Relaxed structures from a DFT study of interstitial C at the (111) twin boundary in MnP-type NiSi

They can include metastable forms and reference structures, such as a clean host or a free molecule. Learned potentials proposed many of the starting structures, and made any amorphous part.

A periodic cell (CNi120Si120), relaxed in r2SCAN with the first 42 atoms held:
241
Lattice="10.3848 6.2326 0 -7.9396 6.2326 0 0 0 25.4229" pbc="T T T"
Ni 0.103 1.314 0
Ni -0.793 5.013 0
Ni 5.316 5.013 0
Ni -1.729 7.547 0
Ni 4.38 7.547 0
Ni 3.484 11.246 0
Si -4.029 7.242 1.133
Si 2.079 7.241 1.133
Si 8.188 7.241 1.133
Ni 2.18 2.553 1.3
Si -0.035 3.245 1.3
Si -2.482 4.264 1.333
Si 3.626 4.264 1.333
Ni 0.349 8.785 1.3
Ni 6.457 8.785 1.3
Si -1.867 9.478 1.3
Si 4.241 9.478 1.3
Si 1.794 10.497 1.333
Ni -4.705 5.041 1.553
Ni 1.403 5.041 1.553
Ni 7.512 5.041 1.553
Si -6.441 6.582 1.653
Si -0.333 6.581 1.653
Si 5.776 6.581 1.653
Si -6.441 6.582 23.769
Si -0.333 6.581 23.769
Si 5.776 6.581 23.769
Ni -4.705 5.041 23.87
Ni 1.403 5.041 23.87
Ni 7.512 5.041 23.87
Ni 2.18 2.553 24.123
Si -0.035 3.245 24.123
Si -2.482 4.264 24.09
Si 3.626 4.264 24.09
Ni 0.349 8.785 24.123
Ni 6.457 8.785 24.123
Si -1.867 9.478 24.123
Si 4.241 9.478 24.123
Si 1.794 10.497 24.09
Si -4.029 7.242 24.29
Si 2.079 7.241 24.29
Si 8.188 7.241 24.29
Ni -2.554 6.247 2.484
Ni 3.555 6.247 2.483
Ni 9.662 6.248 2.484
Ni -1.696 2.527 2.755
Ni -3.528 8.759 2.756
Ni 2.58 8.76 2.755
Si 2.139 2.176 3.502
Si 0.305 8.409 3.5
Si 6.412 8.41 3.5
Ni 0.427 3.696 3.671
Ni -1.406 9.929 3.667
Ni 4.7 9.929 3.673
Si -4.289 5.48 3.808
Si 1.819 5.481 3.806
Si 7.925 5.482 3.806
Si -1.824 4.498 3.887
Si 4.282 4.498 3.885
Si 2.451 10.732 3.884
Ni -6.521 6.243 4
Ni -0.413 6.243 4
Ni 5.692 6.243 3.997
Si -0.302 1.537 4.244
Si -2.135 7.769 4.244
Si 3.971 7.769 4.248
Ni -4.389 7.478 4.987
Ni 1.716 7.48 4.984
Ni 7.825 7.48 4.982
Ni -3.542 3.739 5.237
Ni 2.567 3.741 5.239
Ni 0.732 9.974 5.237
Si 0.311 3.436 5.958
Si -1.528 9.667 5.951
Si 4.585 9.672 5.959
Ni -1.399 4.963 6.174
Ni 4.703 4.965 6.169
Ni 2.879 11.2 6.166
Si -6.11 6.736 6.318
Si -0.006 6.73 6.312
Si 6.099 6.734 6.307
Si -3.659 5.728 6.388
Si 2.45 5.732 6.388
Si 8.56 5.733 6.387
Ni -0.428 1.264 6.528
Ni -2.261 7.495 6.529
Ni 3.844 7.497 6.535
Si -2.137 2.792 6.742
Si 2.137 9.029 6.742
Si 3.97 2.792 6.751
Ni 1.715 2.493 7.472
Ni -0.123 8.723 7.461
Ni 5.988 8.728 7.467
Ni -5.383 4.993 7.726
Ni 0.733 4.982 7.722
Ni 6.837 4.982 7.709
Si 2.739 10.924 8.445
Si -1.52 4.683 8.461
Si 4.577 4.694 8.455
Ni -3.241 6.213 8.694
Ni 2.858 6.22 8.703
Ni 8.96 6.225 8.699
Si -0.006 1.74 8.802
Si -1.835 7.963 8.811
Si 4.265 7.97 8.815
Si -5.467 6.991 8.923
Si 0.625 6.98 8.888
Si 6.724 6.979 8.878
Ni -2.261 2.532 9.026
Ni 3.861 2.529 9.04
Ni 2.019 8.767 9.027
Si -3.969 4.059 9.206
Si 2.141 4.05 9.223
Si 0.313 10.289 9.197
Ni 5.992 3.711 9.928
Ni 4.133 9.939 9.944
Ni -0.154 3.691 9.988
Ni -7.22 6.215 10.19
Ni -1.122 6.22 10.212
Ni 4.987 6.222 10.216
Si -3.357 5.909 11.048
Si 2.772 5.88 11.041
Si 8.87 5.881 11.033
Ni 1.042 7.424 11.137
Ni 7.111 7.419 11.116
Ni -5.097 7.461 11.257
Si 0.498 1.897 11.387
Si -1.857 2.999 11.404
Si 4.358 3.021 11.384
Ni -4.053 3.702 11.411
Ni 2.078 3.693 11.434
Si -1.176 8.198 11.369
Si 4.908 8.204 11.377
Si 2.471 9.227 11.408
Ni 0.257 9.916 11.407
Si -5.791 5.216 11.576
Si 6.456 5.225 11.577
Si 0.341 5.251 11.58
Ni -1.216 1.203 12.712
C 1.831 2.205 12.711
Ni -1.976 4.93 12.71
Ni 4.162 4.92 12.711
Ni -2.866 7.468 12.711
Ni 3.221 7.45 12.711
Ni 2.309 11.163 12.711
Si -5.789 5.216 13.846
Si 6.456 5.225 13.846
Si 0.341 5.251 13.843
Si 0.498 1.897 14.035
Si -1.857 3 14.019
Si 4.358 3.021 14.039
Ni -4.052 3.701 14.011
Ni 2.078 3.693 13.987
Si 4.909 8.202 14.045
Si 2.472 9.227 14.014
Ni 0.257 9.916 14.016
Si -1.176 8.197 14.054
Ni -5.097 7.461 14.164
Ni 1.043 7.423 14.286
Ni 7.112 7.418 14.307
Si -3.356 5.909 14.374
Si 2.773 5.879 14.381
Si 8.87 5.881 14.389
Ni -7.22 6.215 15.233
Ni -1.122 6.219 15.212
Ni 4.987 6.221 15.208
Ni -0.153 3.69 15.435
Ni 5.993 3.71 15.495
Ni 4.134 9.938 15.478
Si 2.141 4.05 16.199
Si -3.968 4.058 16.216
Si 0.314 10.288 16.226
Ni -2.26 2.531 16.396
Ni 3.861 2.528 16.381
Ni 2.019 8.767 16.394
Si -5.466 6.991 16.498
Si 0.625 6.98 16.534
Si 6.724 6.979 16.545
Si -0.005 1.739 16.621
Si -1.835 7.962 16.612
Si 4.265 7.969 16.608
Ni -3.241 6.212 16.729
Ni 2.858 6.219 16.72
Ni 8.96 6.225 16.724
Si -1.519 4.681 16.962
Si 4.577 4.694 16.968
Si 2.74 10.923 16.977
Ni -5.381 4.993 17.696
Ni 0.734 4.981 17.701
Ni 6.837 4.983 17.714
Ni 1.716 2.491 17.952
Ni -0.123 8.723 17.963
Ni 5.989 8.728 17.956
Si -2.136 2.792 18.681
Si 3.97 2.791 18.671
Si 2.138 9.029 18.68
Ni -0.427 1.263 18.895
Ni -2.261 7.494 18.895
Ni 3.844 7.497 18.888
Si -3.658 5.727 19.034
Si 2.45 5.732 19.034
Si 8.561 5.733 19.036
Si -6.11 6.735 19.105
Si -0.005 6.729 19.11
Si 6.099 6.733 19.116
Ni -1.399 4.963 19.248
Ni 4.704 4.964 19.253
Ni 2.879 11.2 19.256
Si 0.311 3.436 19.465
Si -1.528 9.667 19.472
Si 4.585 9.672 19.465
Ni -3.542 3.738 20.185
Ni 2.567 3.74 20.183
Ni 0.733 9.974 20.186
Ni -4.389 7.478 20.435
Ni 1.716 7.479 20.438
Ni 7.825 7.479 20.441
Si -0.302 1.537 21.179
Si -2.135 7.769 21.18
Si 3.971 7.77 21.175
Ni -6.52 6.242 21.422
Ni -0.413 6.243 21.422
Ni 5.692 6.243 21.424
Si -1.823 4.498 21.535
Si 4.283 4.498 21.537
Si 2.451 10.732 21.538
Si -4.289 5.479 21.615
Si 1.819 5.481 21.617
Si 7.925 5.481 21.617
Ni 0.427 3.696 21.753
Ni -1.406 9.928 21.757
Ni 4.701 9.928 21.751
Si 2.139 2.176 21.921
Si 0.305 8.409 21.923
Si 6.412 8.409 21.923
Ni -1.696 2.527 22.668
Ni -3.529 8.76 22.667
Ni 2.58 8.76 22.667
Ni -2.554 6.247 22.938
Ni 3.555 6.247 22.939
Ni 9.662 6.247 22.938

A periodic cell (CNi120Si120), relaxed in r2SCAN with the first 42 atoms held:
241
Lattice="10.3848 6.2326 0 -7.9396 6.2326 0 0 0 25.4229" pbc="T T T"
Ni 0.103 1.314 0
Ni -0.793 5.013 0
Ni 5.316 5.013 0
Ni -1.729 7.547 0
Ni 4.38 7.547 0
Ni 3.484 11.246 0
Si -4.029 7.242 1.133
Si 2.079 7.241 1.133
Si 8.188 7.241 1.133
Ni 2.18 2.553 1.3
Si -0.035 3.245 1.3
Si -2.482 4.264 1.333
Si 3.626 4.264 1.333
Ni 0.349 8.785 1.3
Ni 6.457 8.785 1.3
Si -1.867 9.478 1.3
Si 4.241 9.478 1.3
Si 1.794 10.497 1.333
Ni -4.705 5.041 1.553
Ni 1.403 5.041 1.553
Ni 7.512 5.041 1.553
Si -6.441 6.582 1.653
Si -0.333 6.581 1.653
Si 5.776 6.581 1.653
Si -6.441 6.582 23.769
Si -0.333 6.581 23.769
Si 5.776 6.581 23.769
Ni -4.705 5.041 23.87
Ni 1.403 5.041 23.87
Ni 7.512 5.041 23.87
Ni 2.18 2.553 24.123
Si -0.035 3.245 24.123
Si -2.482 4.264 24.09
Si 3.626 4.264 24.09
Ni 0.349 8.785 24.123
Ni 6.457 8.785 24.123
Si -1.867 9.478 24.123
Si 4.241 9.478 24.123
Si 1.794 10.497 24.09
Si -4.029 7.242 24.29
Si 2.079 7.241 24.29
Si 8.188 7.241 24.29
Ni -2.554 6.248 2.483
Ni 3.555 6.247 2.486
Ni 9.662 6.247 2.484
Ni -1.698 2.526 2.753
Ni -3.528 8.76 2.758
Ni 2.581 8.759 2.755
Si 2.139 2.175 3.501
Si 0.306 8.409 3.5
Si 6.414 8.407 3.501
Ni 0.427 3.696 3.663
Ni -1.405 9.928 3.671
Ni 4.703 9.928 3.668
Si -4.289 5.481 3.806
Si 1.82 5.478 3.806
Si 7.927 5.48 3.806
Si -1.825 4.497 3.882
Si 4.285 4.498 3.889
Si 2.453 10.732 3.884
Ni -6.52 6.243 3.998
Ni -0.413 6.242 3.996
Ni 5.695 6.242 4
Si -0.303 1.535 4.24
Si -2.134 7.769 4.245
Si 3.975 7.769 4.247
Ni -4.39 7.479 4.989
Ni 1.721 7.479 4.98
Ni 7.825 7.476 4.986
Ni -3.543 3.74 5.235
Ni 2.568 3.739 5.239
Ni 0.736 9.973 5.234
Si 0.306 3.433 5.944
Si -1.521 9.672 5.958
Si 4.584 9.667 5.953
Ni -1.398 4.964 6.161
Ni 4.71 4.966 6.178
Ni 2.877 11.197 6.169
Si -6.112 6.728 6.312
Si -0.004 6.731 6.303
Si 6.104 6.728 6.314
Si -3.653 5.73 6.386
Si 2.457 5.732 6.388
Si 8.562 5.728 6.393
Ni -0.428 1.265 6.524
Ni -2.259 7.497 6.529
Ni 3.845 7.498 6.539
Si -2.136 2.793 6.737
Si 3.976 2.797 6.75
Si 2.14 9.03 6.738
Ni 1.716 2.491 7.449
Ni -0.117 8.724 7.461
Ni 5.99 8.72 7.461
Ni -5.373 4.976 7.712
Ni 0.737 4.977 7.701
Ni 6.843 4.982 7.731
Si -1.526 4.688 8.441
Si 4.589 4.691 8.47
Si 2.751 10.926 8.461
Ni -3.242 6.215 8.696
Ni 2.861 6.213 8.712
Ni 8.964 6.218 8.702
Si 0.004 1.726 8.804
Si -1.836 7.97 8.811
Si 4.274 7.964 8.82
Si -5.473 6.985 8.884
Si 0.617 6.971 8.864
Si 6.732 6.984 8.892
Ni -2.25 2.53 9.017
Ni 3.865 2.53 9.034
Ni 2.019 8.756 9.022
Si -3.97 4.045 9.203
Si 2.14 4.039 9.2
Si 0.321 10.284 9.215
Ni -0.138 3.698 9.928
Ni 5.996 3.706 9.972
Ni 4.124 9.928 9.967
Ni -7.206 6.228 10.189
Ni -1.117 6.211 10.203
Ni 4.997 6.221 10.227
Si 2.766 5.837 11.05
Si -3.338 5.908 11.039
Si 8.914 5.942 11.065
Ni 1.015 7.367 11.097
Ni 7.14 7.448 11.135
Ni -5.084 7.437 11.157
Si 0.597 1.951 11.393
Si 4.299 2.994 11.409
Si -1.831 3.079 11.371
Ni -4.033 3.702 11.415
Ni 2.063 3.652 11.409
Si -1.195 8.183 11.381
Si 4.929 8.206 11.389
Si 2.486 9.075 11.362
Ni 0.246 9.929 11.439
Si -5.704 5.241 11.54
Si 0.336 5.198 11.576
Si 6.478 5.254 11.58
Ni -1.192 1.389 12.711
Ni 4.172 4.909 12.711
Ni -1.951 4.979 12.711
Ni 3.264 7.372 12.711
Ni -2.899 7.46 12.712
C 1.782 10.258 12.711
Ni 2.7 11.981 12.712
Si 0.337 5.198 13.847
Si 6.479 5.254 13.843
Si -5.703 5.241 13.883
Si 0.597 1.951 14.028
Si 4.298 2.994 14.014
Ni -4.033 3.701 14.007
Ni 2.063 3.652 14.014
Si -1.194 8.182 14.042
Si 4.929 8.204 14.034
Ni 0.248 9.928 13.983
Si -1.831 3.079 14.052
Si 2.486 9.075 14.06
Ni -5.084 7.437 14.265
Ni 1.016 7.367 14.326
Ni 7.141 7.448 14.288
Si 2.767 5.837 14.373
Si -3.337 5.908 14.383
Si 8.914 5.942 14.358
Ni -7.206 6.228 15.233
Ni -1.117 6.21 15.221
Ni 4.997 6.22 15.197
Ni -0.137 3.698 15.495
Ni 5.996 3.705 15.451
Ni 4.124 9.928 15.456
Si -3.97 4.045 16.219
Si 2.141 4.039 16.222
Si 0.322 10.284 16.207
Ni -2.25 2.53 16.406
Ni 3.865 2.53 16.388
Ni 2.019 8.756 16.4
Si -5.472 6.984 16.538
Si 6.732 6.984 16.531
Si 0.004 1.725 16.619
Si 0.617 6.971 16.559
Si -1.837 7.969 16.612
Si 4.274 7.964 16.603
Ni -3.242 6.214 16.727
Ni 2.861 6.212 16.711
Ni 8.964 6.218 16.722
Si -1.525 4.687 16.982
Si 4.589 4.689 16.953
Si 2.752 10.926 16.962
Ni -5.372 4.976 17.711
Ni 0.738 4.977 17.722
Ni 6.844 4.982 17.692
Ni 1.716 2.49 17.973
Ni -0.117 8.723 17.962
Ni 5.99 8.72 17.962
Si -2.135 2.793 18.686
Si 3.977 2.796 18.672
Si 2.14 9.029 18.684
Ni -0.428 1.264 18.898
Ni -2.259 7.496 18.895
Ni 3.845 7.498 18.884
Si -3.653 5.73 19.036
Si 2.457 5.732 19.035
Si 8.562 5.728 19.03
Si -6.112 6.728 19.11
Si -0.003 6.731 19.119
Si 6.104 6.728 19.109
Ni 4.71 4.967 19.244
Ni -1.398 4.964 19.261
Ni 2.877 11.198 19.253
Si 0.306 3.432 19.479
Si -1.522 9.672 19.465
Si 4.584 9.666 19.47
Ni -3.543 3.74 20.187
Ni 2.568 3.739 20.184
Ni 0.736 9.973 20.188
Ni -4.391 7.479 20.433
Ni 1.72 7.478 20.443
Ni 7.825 7.476 20.437
Si -0.303 1.536 21.182
Si -2.134 7.77 21.178
Si 3.974 7.769 21.175
Ni -6.519 6.243 21.424
Ni -0.413 6.242 21.426
Ni 5.695 6.242 21.422
Si -1.825 4.498 21.541
Si 4.285 4.499 21.533
Si 2.454 10.732 21.538
Si -4.29 5.481 21.617
Si 1.82 5.478 21.617
Si 7.927 5.48 21.617
Ni 0.427 3.695 21.761
Ni -1.406 9.928 21.753
Ni 4.703 9.928 21.755
Si 2.138 2.175 21.922
Si 0.305 8.409 21.923
Si 6.414 8.407 21.922
Ni -1.698 2.526 22.67
Ni -3.529 8.76 22.665
Ni 2.581 8.759 22.668
Ni -2.554 6.248 22.939
Ni 3.555 6.247 22.937
Ni 9.662 6.247 22.939

A periodic cell (CNi120Si120), relaxed in r2SCAN with the first 42 atoms held:
241
Lattice="10.3848 6.2326 0 -7.9396 6.2326 0 0 0 25.4229" pbc="T T T"
Ni 0.103 1.314 0
Ni -0.793 5.013 0
Ni 5.316 5.013 0
Ni -1.729 7.547 0
Ni 4.38 7.547 0
Ni 3.484 11.246 0
Si -4.029 7.242 1.133
Si 2.079 7.241 1.133
Si 8.188 7.241 1.133
Ni 2.18 2.553 1.3
Si -0.035 3.245 1.3
Si -2.482 4.264 1.333
Si 3.626 4.264 1.333
Ni 0.349 8.785 1.3
Ni 6.457 8.785 1.3
Si -1.867 9.478 1.3
Si 4.241 9.478 1.3
Si 1.794 10.497 1.333
Ni -4.705 5.041 1.553
Ni 1.403 5.041 1.553
Ni 7.512 5.041 1.553
Si -6.441 6.582 1.653
Si -0.333 6.581 1.653
Si 5.776 6.581 1.653
Si -6.441 6.582 23.769
Si -0.333 6.581 23.769
Si 5.776 6.581 23.769
Ni -4.705 5.041 23.87
Ni 1.403 5.041 23.87
Ni 7.512 5.041 23.87
Ni 2.18 2.553 24.123
Si -0.035 3.245 24.123
Si -2.482 4.264 24.09
Si 3.626 4.264 24.09
Ni 0.349 8.785 24.123
Ni 6.457 8.785 24.123
Si -1.867 9.478 24.123
Si 4.241 9.478 24.123
Si 1.794 10.497 24.09
Si -4.029 7.242 24.29
Si 2.079 7.241 24.29
Si 8.188 7.241 24.29
Ni -2.556 6.242 2.485
Ni 3.555 6.244 2.481
Ni 9.663 6.244 2.481
Ni -1.696 2.522 2.755
Ni -3.526 8.756 2.752
Ni 2.584 8.753 2.755
Si 2.141 2.168 3.496
Si 0.312 8.4 3.499
Si 6.418 8.397 3.499
Ni 0.428 3.687 3.661
Ni -1.399 9.921 3.664
Ni 4.705 9.915 3.668
Si -4.287 5.463 3.802
Si 1.819 5.475 3.8
Si 7.932 5.472 3.807
Si -1.826 4.49 3.884
Si 4.286 4.493 3.881
Si 2.455 10.724 3.878
Ni -6.518 6.232 3.991
Ni -0.413 6.233 3.995
Ni 5.699 6.233 3.994
Si -0.302 1.527 4.239
Si -2.128 7.765 4.239
Si 3.975 7.754 4.244
Ni -4.381 7.463 4.967
Ni 1.722 7.469 4.984
Ni 7.827 7.466 4.988
Ni -3.545 3.724 5.241
Ni 2.562 3.733 5.226
Ni 0.746 9.961 5.233
Si 0.305 3.42 5.942
Si 4.589 9.632 5.948
Si -1.513 9.663 5.949
Ni -1.398 4.948 6.163
Ni 4.708 4.958 6.163
Ni 2.887 11.174 6.159
Si -6.107 6.71 6.287
Si -0.006 6.714 6.301
Si 6.114 6.702 6.31
Si -3.641 5.72 6.389
Si 2.453 5.72 6.383
Si 8.575 5.714 6.39
Ni -0.423 1.25 6.523
Ni -2.258 7.487 6.527
Ni 3.852 7.473 6.537
Si -2.135 2.776 6.743
Si 3.984 2.789 6.697
Si 2.152 9.014 6.742
Ni 1.711 2.471 7.447
Ni -0.101 8.704 7.45
Ni 5.995 8.679 7.465
Ni -5.358 4.937 7.683
Ni 0.741 4.958 7.704
Ni 6.863 4.958 7.719
Si -1.54 4.673 8.44
Si 4.603 4.653 8.446
Si 2.782 10.898 8.451
Ni -3.249 6.196 8.733
Ni 2.866 6.161 8.724
Ni 8.995 6.196 8.707
Si 0.009 1.715 8.81
Si -5.479 6.951 8.791
Si -1.795 7.926 8.803
Si 4.294 7.897 8.83
Si 6.746 6.941 8.912
Si 0.654 6.956 8.862
Ni -2.236 2.498 9.033
Ni 3.909 2.494 8.955
Ni 2.057 8.732 9.024
Si -3.958 4.006 9.193
Si 2.178 3.989 9.16
Si 0.358 10.261 9.194
Ni -0.153 3.683 9.938
Ni 6.042 3.68 9.906
Ni 4.174 9.884 9.935
Ni 4.994 6.128 10.239
Ni -7.178 6.199 10.191
Ni -1.076 6.191 10.182
Ni -4.891 7.243 10.918
C 1.583 4.014 10.962
Si -3.235 5.75 11.07
Si 2.754 5.764 11.079
Si 8.933 5.849 11.055
Ni 1.089 7.374 11.116
Ni 7.187 7.366 11.154
Si 0.745 1.94 11.336
Si 4.458 2.851 11.285
Si -1.77 2.929 11.419
Ni -3.978 3.585 11.398
Si 4.943 8.134 11.367
Si -1.116 8.164 11.379
Si 2.528 9.18 11.404
Ni 0.325 9.874 11.399
Si -5.691 5.168 11.549
Si 6.524 5.171 11.572
Si 0.306 5.27 11.636
Ni 2.477 2.929 12.274
Ni -0.961 1.2 12.706
Ni -1.881 4.856 12.738
Ni 4.225 4.895 12.698
Ni -2.821 7.396 12.705
Ni 3.246 7.395 12.71
Ni 2.388 11.129 12.704
Si -5.707 5.24 13.823
Si 6.506 5.224 13.84
Si 0.442 5.201 13.917
Si 0.734 2.014 13.992
Si 4.325 2.975 13.988
Ni -3.98 3.665 14.009
Si 4.953 8.188 14.026
Si 2.503 9.198 14.003
Ni 0.292 9.903 14.007
Si -1.748 2.941 14.051
Si -1.163 8.2 14.053
Ni -5.026 7.436 14.3
Ni 1.071 7.418 14.301
Ni 7.185 7.411 14.284
Ni 2.146 3.729 14.353
Si -3.301 5.865 14.367
Si 2.833 5.899 14.422
Si 8.919 5.868 14.356
Ni -7.195 6.241 15.172
Ni -1.086 6.22 15.205
Ni 5.035 6.223 15.207
Ni 4.159 9.94 15.444
Ni -0.13 3.706 15.522
Ni 5.989 3.714 15.461
Si -3.956 4.054 16.211
Si 0.327 10.288 16.211
Ni -2.238 2.539 16.4
Ni 3.861 2.564 16.388
Si 2.174 4.104 16.441
Ni 2.042 8.774 16.392
Si -5.475 7.003 16.533
Si 0.639 6.99 16.547
Si 6.757 6.991 16.536
Si 0.021 1.734 16.61
Si -1.83 7.978 16.601
Si 4.303 7.987 16.601
Ni -3.241 6.229 16.707
Ni 8.989 6.226 16.705
Ni 2.885 6.27 16.778
Si 2.772 10.937 16.943
Si -1.524 4.709 16.98
Si 4.616 4.718 16.979
Ni -5.368 4.989 17.696
Ni 6.858 4.992 17.705
Ni 0.709 5.017 17.79
Ni 1.709 2.481 18.021
Ni -0.114 8.737 17.955
Ni 6.011 8.733 17.963
Si -2.126 2.804 18.687
Si 3.977 2.817 18.675
Si 2.15 9.034 18.673
Ni -0.424 1.27 18.901
Ni -2.262 7.51 18.888
Ni 3.867 7.517 18.901
Si -3.651 5.74 19.026
Si 8.573 5.74 19.029
Si 2.469 5.76 19.071
Si -6.109 6.716 19.119
Si 6.117 6.74 19.116
Si -0.014 6.767 19.143
Ni 2.881 11.2 19.246
Ni -1.403 4.981 19.267
Ni 4.725 4.979 19.271
Si 0.294 3.439 19.504
Si -1.518 9.675 19.465
Si 4.595 9.678 19.469
Ni -3.536 3.751 20.187
Ni 2.571 3.753 20.2
Ni 0.741 9.981 20.179
Ni -4.391 7.488 20.427
Ni 7.834 7.485 20.441
Ni 1.725 7.5 20.454
Si -0.3 1.536 21.189
Si -2.135 7.774 21.177
Si 3.983 7.78 21.183
Ni -6.518 6.242 21.427
Ni 5.701 6.249 21.427
Ni -0.414 6.251 21.433
Si -1.821 4.503 21.545
Si 4.287 4.509 21.547
Si 2.455 10.732 21.535
Si -4.286 5.491 21.616
Si 1.819 5.491 21.626
Si 7.931 5.484 21.616
Ni -1.407 9.936 21.749
Ni 0.431 3.699 21.774
Ni 4.708 9.937 21.758
Si 2.14 2.176 21.923
Si 0.304 8.421 21.926
Si 6.419 8.415 21.923
Ni -1.697 2.529 22.672
Ni -3.529 8.763 22.665
Ni 2.583 8.764 22.671
Ni 9.664 6.247 22.942
Ni -2.552 6.251 22.942
Ni 3.559 6.253 22.944
